Relaxed structures: Fm-3m K2PdCl6(111) on P63mc ZnO(0001)B

1 cell of K2PdCl6(111) on 4 of ZnO(0001)B, with [1-10] along [11-20]; the film is strained by −5.0% and −5.0% in the plane and +4.0% along its normal. The learned potential PET-MAD placed the film on the substrate, for up to three pairs of terminations. DFT then relaxed up to 6 Å on each side of the interface, with the rest of the substrate held and the rest of the film rigid, and the same atoms of each slab alone.

The interface (24 Cl, 8 K, 36 O, 4 Pd and 36 Zn atoms), relaxed in r2SCAN+rVV10:
108
Lattice="6.4641 0 0 3.232 5.5981 0 0 0 57.6" pbc="T T F"
Zn 3.262 1.895 6.542
Zn 6.437 1.898 6.548
Zn 4.85 4.635 6.547
O 1.617 0.942 6.802
O 4.85 0.963 6.815
O 3.241 3.739 6.815
O 6.46 3.741 6.819
Zn 4.848 0.887 8.749
Zn 3.189 3.76 8.753
Zn 6.507 3.761 8.756
Zn 1.617 0.937 8.886
O 3.239 1.874 9.429
O 6.459 1.873 9.429
O 4.848 4.663 9.429
O 8.081 4.67 9.467
Zn 3.232 1.866 11.404
Zn 6.464 1.866 11.404
Zn 4.848 4.665 11.404
Zn 8.08 4.665 11.404
O 1.616 0.933 12.029
O 4.848 0.933 12.029
O 3.232 3.732 12.029
O 6.464 3.732 12.029
Zn 1.616 0.933 14.005
Zn 4.848 0.933 14.005
Zn 3.232 3.732 14.005
Zn 6.464 3.732 14.005
O 3.232 1.866 14.63
O 6.464 1.866 14.63
O 4.848 4.665 14.63
O 8.08 4.665 14.63
Zn 3.232 1.866 16.606
Zn 6.464 1.866 16.606
Zn 4.848 4.665 16.606
Zn 8.08 4.665 16.606
O 1.616 0.933 17.231
O 4.848 0.933 17.231
O 3.232 3.732 17.231
O 6.464 3.732 17.231
Zn 1.616 0.933 19.207
Zn 4.848 0.933 19.207
Zn 3.232 3.732 19.207
Zn 6.464 3.732 19.207
O 3.232 1.866 19.832
O 6.464 1.866 19.832
O 4.848 4.665 19.832
O 8.08 4.665 19.832
Zn 3.232 1.866 21.808
Zn 6.464 1.866 21.808
Zn 4.848 4.665 21.808
Zn 8.08 4.665 21.808
O 1.616 0.933 22.433
O 4.848 0.933 22.433
O 3.232 3.732 22.433
O 6.464 3.732 22.433
Zn 1.655 0.95 24.42
Zn 4.808 0.95 24.426
Zn 3.232 3.693 24.425
Zn 6.467 3.734 24.374
O 6.465 1.865 24.942
O 4.851 4.662 24.968
O 8.079 4.662 24.972
O 3.229 1.868 25.183
Zn 6.474 1.945 26.889
Zn 4.95 4.613 26.919
Zn 7.996 4.615 26.93
Zn 3.234 1.862 27.277
O 1.512 0.874 27.644
O 4.957 0.884 27.604
O 6.471 3.707 27.622
O 3.243 3.845 27.663
Zn 3.26 5.528 28.737
K 6.375 3.083 30.258
Cl 4.813 0.164 30.452
Cl 1.492 0.118 30.696
Cl 3.082 2.961 31.191
Pd 3.01 5.063 32.19
Cl 6.174 1.573 33.147
Cl 7.729 4.434 33.564
Cl 4.481 4.399 33.853
K 2.906 1.557 33.982
K 9.396 5.182 36.578
Cl 4.532 2.376 36.657
Cl 7.79 2.373 36.671
Cl 6.163 5.198 36.666
Pd 2.934 1.451 38.047
Cl 1.336 0.525 39.435
Cl 4.545 0.53 39.424
Cl 2.927 3.307 39.421
K 6.164 3.317 39.514
K 2.932 1.45 42.351
Cl 6.163 1.466 42.439
Cl 4.558 4.24 42.444
Cl 7.764 4.242 42.43
Pd 6.166 3.317 43.82
Cl 4.568 2.392 45.208
Cl 7.777 2.396 45.198
Cl 6.159 5.173 45.195
K 9.396 5.183 45.288
K 6.167 3.319 48.104
Cl 1.297 0.514 48.221
Cl 4.562 0.508 48.237
Cl 2.938 3.339 48.239
Pd 9.403 5.19 49.631
K 2.942 1.455 50.858
Cl 6.17 1.458 50.992
Cl 4.559 4.265 50.995
Cl 7.796 4.256 51.008

The strained slab of Fm-3m K2PdCl6(111) alone (24 Cl, 8 K and 4 Pd atoms), relaxed in r2SCAN+rVV10:
36
Lattice="6.4641 0 0 3.232 5.5981 0 0 0 33.6" pbc="T T F"
Cl 4.934 0.321 6.522
K 6.443 3.183 6.843
Cl 1.656 0.351 7.11
Cl 3.265 3.142 7.113
Pd 3.05 5.141 8.255
Cl 6.068 1.515 9.463
Cl 7.7 4.343 9.468
K 2.88 1.505 9.902
Cl 4.411 4.355 9.96
K 9.396 5.19 12.647
Cl 4.532 2.384 12.726
Cl 7.79 2.382 12.74
Cl 6.163 5.206 12.735
Pd 2.934 1.46 14.116
Cl 1.336 0.534 15.504
Cl 4.545 0.538 15.494
Cl 2.927 3.315 15.491
K 6.164 3.326 15.584
K 2.932 1.458 18.42
Cl 6.163 1.474 18.509
Cl 4.558 4.248 18.514
Cl 7.764 4.25 18.5
Pd 6.166 3.326 19.889
Cl 4.568 2.4 21.278
Cl 7.777 2.404 21.267
Cl 6.159 5.181 21.264
K 9.396 5.192 21.357
K 6.167 3.328 24.173
Cl 1.297 0.522 24.29
Cl 4.562 0.516 24.307
Cl 2.937 3.347 24.308
Pd 9.403 5.198 25.7
K 2.942 1.464 26.927
Cl 6.17 1.466 27.061
Cl 4.559 4.274 27.064
Cl 7.796 4.265 27.077
